Relaxed structures from a DFT study of the aqueous equilibrium [MoO2(C3H2O4)(OH)(H2O)]⁻ ⇌ [MoO3(C3H2O4)(H2O)]²⁻ + H⁺; ligand, in any protonation state: malonate

They can include metastable forms and fragments. Learned potentials proposed many of the starting structures.

A dissolved species (3 C, 4 H, 1 Mo and 8 O atoms, charge -2, singlet), relaxed in B3LYP-D4 in a continuum of water:
16
pbc="F F F"
Mo -1.554 -0.41 0.781
O 0.176 -1.334 -0.214
C 1.42 -1.013 -0.266
O 2.271 -1.711 -0.842
C 1.847 0.27 0.435
C 0.962 1.469 0.122
O -0.31 1.312 0.217
O 1.483 2.552 -0.193
H 2.893 0.498 0.206
H 1.758 0.083 1.52
O -2.853 0.744 0.942
O -2.361 -1.93 0.495
O -0.86 -0.547 2.368
O -1.916 -0.082 -1.605
H -1.36 -0.699 -2.107
H -1.596 0.799 -1.859

A dissolved species (3 C, 2 H, 1 Mo and 7 O atoms, charge -2, singlet), relaxed in B3LYP-D4 in a continuum of water:
13
pbc="F F F"
Mo 1.634 -1.089 0.194
O -0.396 -1.271 0.564
C -1.432 -0.485 0.466
O -2.579 -0.912 0.616
C -1.167 0.978 0.183
C -0.29 1.199 -1.048
O 0.693 0.395 -1.212
O -0.549 2.137 -1.822
H -0.608 1.386 1.044
H -2.11 1.527 0.088
O 1.865 -2.308 1.418
O 2.614 0.234 0.745
O 2.324 -1.791 -1.236

A dissolved species (3 C, 2 H, 1 Mo and 7 O atoms, charge -2, singlet), relaxed in B3LYP-D4 in a continuum of water:
13
pbc="F F F"
Mo 1.887 -0.289 -0.486
O 0.749 -0.071 1.234
C -0.499 0.201 1.489
O -0.945 0.165 2.638
C -1.379 0.582 0.316
C -1.324 -0.432 -0.824
O -2.371 -0.739 -1.42
O -0.174 -0.913 -1.118
H -2.411 0.738 0.647
H -0.992 1.534 -0.091
O 3.238 0.26 0.469
O 2.376 -1.862 -1.037
O 1.844 0.828 -1.815

A dissolved species (3 C, 4 H, 1 Mo and 8 O atoms, charge -2, singlet), relaxed in B3LYP-D4 in a continuum of water:
16
pbc="F F F"
Mo -0.331 -2.039 -1.084
O 1.479 1.475 0.708
C 0.497 2.074 1.24
O 0.567 3.148 1.879
C -0.913 1.445 1.104
C -0.86 0.187 0.298
O -0.558 -0.924 0.848
O -0.997 0.193 -0.96
H -1.574 2.181 0.625
H -1.289 1.234 2.116
O 0.541 -3.363 -0.378
O -1.99 -2.541 -1.106
O 0.136 -1.915 -2.754
O 1.673 -0.757 -0.739
H 2.018 -0.477 -1.601
H 1.601 0.082 -0.195

A dissolved species (3 C, 4 H, 1 Mo and 8 O atoms, charge -2, singlet), relaxed in B3LYP-D4 in a continuum of water:
16
pbc="F F F"
Mo 0.988 -1.264 -1.453
O 0.113 -0.418 2.296
C -0.911 0.335 2.164
O -1.508 0.87 3.12
C -1.405 0.594 0.733
C -0.389 1.456 -0.021
O -0.488 2.698 0.055
O 0.549 0.873 -0.67
H -2.366 1.12 0.771
H -1.526 -0.37 0.223
O -0.63 -1.291 -2.023
O 2.153 -0.063 -2.416
O 1.102 -1.633 0.355
O 1.713 -2.68 -2.095
H 1.944 0.858 -2.178
H 0.66 -1.083 1.138

A dissolved species (3 C, 4 H, 1 Mo and 8 O atoms, charge -2, singlet), relaxed in B3LYP-D4 in a continuum of water:
16
pbc="F F F"
Mo -0.536 0.111 -2.268
O 1.252 -1.705 0.854
C 0.853 -1.293 1.985
O 1.02 -1.907 3.066
C 0.105 0.057 2.065
C 0.096 0.774 0.733
O 0.896 1.689 0.488
O -0.755 0.311 -0.126
H -0.925 -0.16 2.386
H 0.585 0.674 2.837
O 0.099 0.417 -3.833
O 0.963 -0.888 -1.657
O -1.256 1.914 -2.131
O -1.853 -0.964 -2.467
H 1.024 -1.164 -0.694
H -1.568 2.133 -1.239

A dissolved species (3 C, 6 H, 1 Mo and 9 O atoms, charge -2, singlet), relaxed in B3LYP-D4 in a continuum of water:
19
pbc="F F F"
Mo 0.147 0.979 2.046
O -2.14 -1.389 0.409
C -1.59 -0.47 -0.212
O -1.061 0.571 0.347
C -1.475 -0.509 -1.724
C -0.062 -0.847 -2.241
O 0.935 -0.684 -1.461
O 0.028 -1.243 -3.422
H -1.715 0.488 -2.128
H -2.186 -1.23 -2.147
O -0.412 2.622 2.124
O -0.835 0.11 3.182
O 0.927 -1.104 1.18
O 1.733 1.013 2.774
O 1.365 1.573 0.042
H 0.962 -1.067 0.185
H 1.84 -1.252 1.47
H 1.216 0.849 -0.617
H 2.323 1.59 0.194

A dissolved species (3 C, 4 H, 1 Mo and 8 O atoms, charge -2, singlet), relaxed in B3LYP-D4 in a continuum of water:
16
pbc="F F F"
Mo -0.953 -1.655 -0.506
O 1.103 -0.941 -0.332
C 1.703 0.196 -0.38
O 2.944 0.286 -0.365
C 0.876 1.48 -0.417
C 0.724 2.063 1
O 1.254 3.167 1.256
O 0.059 1.375 1.841
H 1.388 2.21 -1.056
H -0.127 1.284 -0.819
O -0.296 -3.243 -0.527
O -2.845 -2.036 -0.51
O -1.068 -0.828 1.183
O -0.943 -0.911 -2.054
H -3.193 -2.513 0.262
H -0.623 0.065 1.423

A dissolved species (3 C, 4 H, 1 Mo and 8 O atoms, charge -2, singlet), relaxed in B3LYP-D4 in a continuum of water:
16
pbc="F F F"
Mo 1.296 1.097 -0.242
O -0.827 1.111 0.336
C -1.543 0.283 1.008
O -2.726 0.511 1.313
C -0.886 -1.014 1.461
C -0.097 -1.723 0.37
O 0.726 -1.018 -0.324
O -0.248 -2.943 0.193
H -1.633 -1.69 1.89
H -0.163 -0.743 2.251
O 1.078 2.788 -0.615
O 1.836 1.045 1.407
O 0.033 0.762 -2.312
O 2.685 0.629 -1.189
H -0.048 -0.194 -2.466
H 0.517 1.1 -3.083

A dissolved species with 12 outer waters (3 C, 28 H, 1 Mo and 20 O atoms, charge -2, singlet), relaxed in B3LYP-D4 in a continuum of water:
52
pbc="F F F"
Mo -0.99 0.327 1.032
O 1.013 -0.488 0.871
C 2.165 -0.075 1.22
O 3.195 -0.762 1.027
C 2.269 1.275 1.905
C 1.49 2.384 1.208
O 0.276 2.149 0.869
O 2.052 3.478 1.014
H 3.316 1.568 2.025
H 1.822 1.151 2.907
O -2.332 1.362 0.639
O -1.594 -1.305 0.727
O -0.86 0.39 2.76
O -0.405 0.416 -1.169
H -0.014 -0.393 -1.603
H -0.874 0.962 -1.841
O 5.744 0.031 1.685
H 4.818 -0.213 1.445
H 6.031 0.626 0.977
O -3.363 -1.758 -1.301
H -3.583 -0.833 -1.557
H -2.74 -1.638 -0.544
O -3.858 0.976 -1.644
H -3.417 1.141 -0.778
H -3.222 1.371 -2.274
O -3.335 -2.481 2.539
H -4.037 -2.849 1.982
H -2.718 -2.056 1.901
O -1.013 3.927 -0.875
H -0.283 4.574 -0.995
H -0.631 3.292 -0.228
O 0.66 -1.765 -2.281
H -0.116 -2.342 -2.479
H 1.203 -2.246 -1.618
O 1.308 5.457 -0.72
H 1.924 5.387 -1.465
H 1.589 4.747 -0.089
O -1.639 -3.176 -2.847
H -1.872 -3.094 -3.784
H -2.319 -2.637 -2.361
O 2.252 -2.98 -0.304
H 2.958 -3.608 -0.522
H 2.686 -2.227 0.171
O 0.312 -2.076 3.725
H 0.259 -2.624 2.911
H -0.065 -1.216 3.452
O -0.024 -3.516 1.28
H 0.788 -3.4 0.742
H -0.604 -2.769 1.008
O -1.635 2.201 -2.84
H -1.197 2.395 -3.681
H -1.388 2.937 -2.216

A dissolved species with 12 outer waters (3 C, 28 H, 1 Mo and 20 O atoms, charge -2, singlet), relaxed in B3LYP-D4 in a continuum of water:
52
pbc="F F F"
Mo -0.379 0.572 0.722
O 1.287 -0.758 0.357
C 2.509 -0.739 0.745
O 3.293 -1.679 0.513
C 2.996 0.458 1.544
C 2.537 1.81 1.023
O 1.316 1.939 0.66
O 3.343 2.76 0.984
H 4.087 0.431 1.634
H 2.565 0.352 2.556
O -1.387 1.989 0.52
O -1.436 -0.773 0.272
O -0.207 0.409 2.436
O 0.105 0.79 -1.527
H 0.158 -0.07 -2.022
H -0.54 1.335 -2.051
O 0.016 -1.488 -3.021
H -0.211 -2.166 -2.346
H -0.849 -1.237 -3.417
O -2.474 -0.503 -3.808
H -2.966 -0.65 -2.957
H -3.056 -0.814 -4.516
O 1.953 -3.959 -0.3
H 2.43 -3.131 -0.05
H 1.03 -3.673 -0.477
O 0.264 2.818 3.857
H -0.056 3.443 3.171
H 0.143 1.943 3.435
O -1.676 2.083 -3.121
H -2.03 1.246 -3.496
H -2.367 2.392 -2.49
O -3.601 -0.788 -1.36
H -4.109 0.01 -1.148
H -2.816 -0.754 -0.758
O 1.974 -5.634 1.867
H 2.367 -6.46 1.549
H 1.97 -5.037 1.076
O -0.65 -3.11 -0.863
H -0.971 -2.312 -0.372
H -1.403 -3.716 -0.91
O -3.364 2.91 -1.083
H -4.152 2.36 -0.959
H -2.701 2.562 -0.437
O -0.774 4.379 1.724
H -1.006 3.553 1.235
H -0.035 4.757 1.224
O 5.985 2.529 1.686
H 5.03 2.604 1.438
H 6.335 3.426 1.585
O -2.75 -2.145 2.283
H -3.454 -2.614 1.812
H -2.275 -1.651 1.578

A dissolved species with 12 outer waters (3 C, 28 H, 1 Mo and 20 O atoms, charge -2, singlet), relaxed in B3LYP-D4 in a continuum of water:
52
pbc="F F F"
Mo -1.735 -1.392 -0.919
O 0.794 1.453 1.123
C -0.032 2.175 1.749
O 0.247 3.273 2.297
C -1.485 1.68 1.872
C -1.729 0.595 0.871
O -1.643 -0.638 1.192
O -1.907 0.858 -0.351
H -2.165 2.523 1.695
H -1.637 1.308 2.896
O -1.182 -3.018 -0.634
O -3.459 -1.511 -0.813
O -1.397 -1.007 -2.584
O 0.46 -0.72 -0.452
H 1.068 -0.578 -1.239
H 0.58 0.078 0.129
O -1.625 4.728 3.666
H -0.951 4.198 3.174
H -1.122 5.45 4.07
O 2.104 4.992 1.232
H 1.477 4.372 1.68
H 2.791 5.172 1.892
O 0.743 -2.274 -3.873
H 0.966 -2.947 -3.188
H -0.075 -1.859 -3.523
O -1.944 -2.605 3.14
H -1.815 -1.769 2.65
H -1.27 -3.201 2.736
O 1.162 -4.03 -1.722
H 1.763 -3.664 -1.045
H 0.279 -3.778 -1.371
O 2.041 -2.706 0.688
H 1.496 -1.951 0.363
H 2.83 -2.307 1.082
O 2.694 2.758 -0.36
H 2.632 3.647 0.054
H 2.066 2.229 0.19
O -0.149 -4.165 1.685
H -0.622 -3.903 0.866
H 0.717 -3.719 1.565
O 2.177 -0.401 -2.437
H 1.757 -0.979 -3.116
H 2.077 0.528 -2.746
O 1.829 2.302 -2.867
H 2.15 2.571 -1.963
H 2.369 2.795 -3.503
O -4.219 -3.106 1.481
H -3.452 -2.977 2.081
H -4.002 -2.567 0.695
O -0.797 1.576 -3.595
H -0.961 0.688 -3.216
H 0.104 1.822 -3.298

A dissolved species with 12 outer waters (3 C, 28 H, 1 Mo and 20 O atoms, charge -2, singlet), relaxed in B3LYP-D4 in a continuum of water:
52
pbc="F F F"
Mo 0.182 -1.559 -1.333
O 1.355 1.789 1.085
C 0.259 2.359 1.343
O 0.149 3.415 2.021
C -1.055 1.743 0.822
C -0.776 0.543 -0.024
O -0.432 -0.555 0.527
O -0.752 0.59 -1.287
H -1.604 2.505 0.253
H -1.656 1.453 1.696
O 1.074 -2.833 -0.548
O -1.427 -2.196 -1.529
O 0.777 -1.374 -2.958
O 1.902 -0.14 -0.765
H 2.263 0.316 -1.569
H 1.729 0.562 -0.086
O -0.167 -4.017 1.647
H 0.28 -3.646 0.853
H 0.384 -4.767 1.915
O -0.689 0.384 -4.575
H -0.193 -0.288 -4.056
H -0.607 0.098 -5.497
O -2.284 4.576 2.486
H -1.404 4.155 2.319
H -2.085 5.353 3.028
O 0.801 2.596 -3.918
H 1.013 3.108 -4.713
H 0.207 1.869 -4.23
O -3.429 -1.977 0.385
H -3.804 -2.867 0.462
H -2.704 -2.07 -0.274
O 2.708 0.729 -3.187
H 2.2 -0.063 -3.45
H 2.118 1.476 -3.449
O 2.023 -0.403 2.825
H 1.791 0.337 2.23
H 2.455 -1.074 2.246
O -0.179 -1.965 3.546
H 0.564 -1.366 3.298
H -0.133 -2.702 2.894
O 3.124 -2.444 1.289
H 2.447 -2.591 0.591
H 3.911 -2.145 0.809
O 2.432 4.499 3.072
H 2.133 5.315 3.498
H 1.611 4.105 2.683
O -2.739 -1.011 2.949
H -1.82 -1.307 3.146
H -2.924 -1.348 2.047
O -2.979 -2.146 -3.82
H -3.617 -2.863 -3.693
H -2.434 -2.156 -3
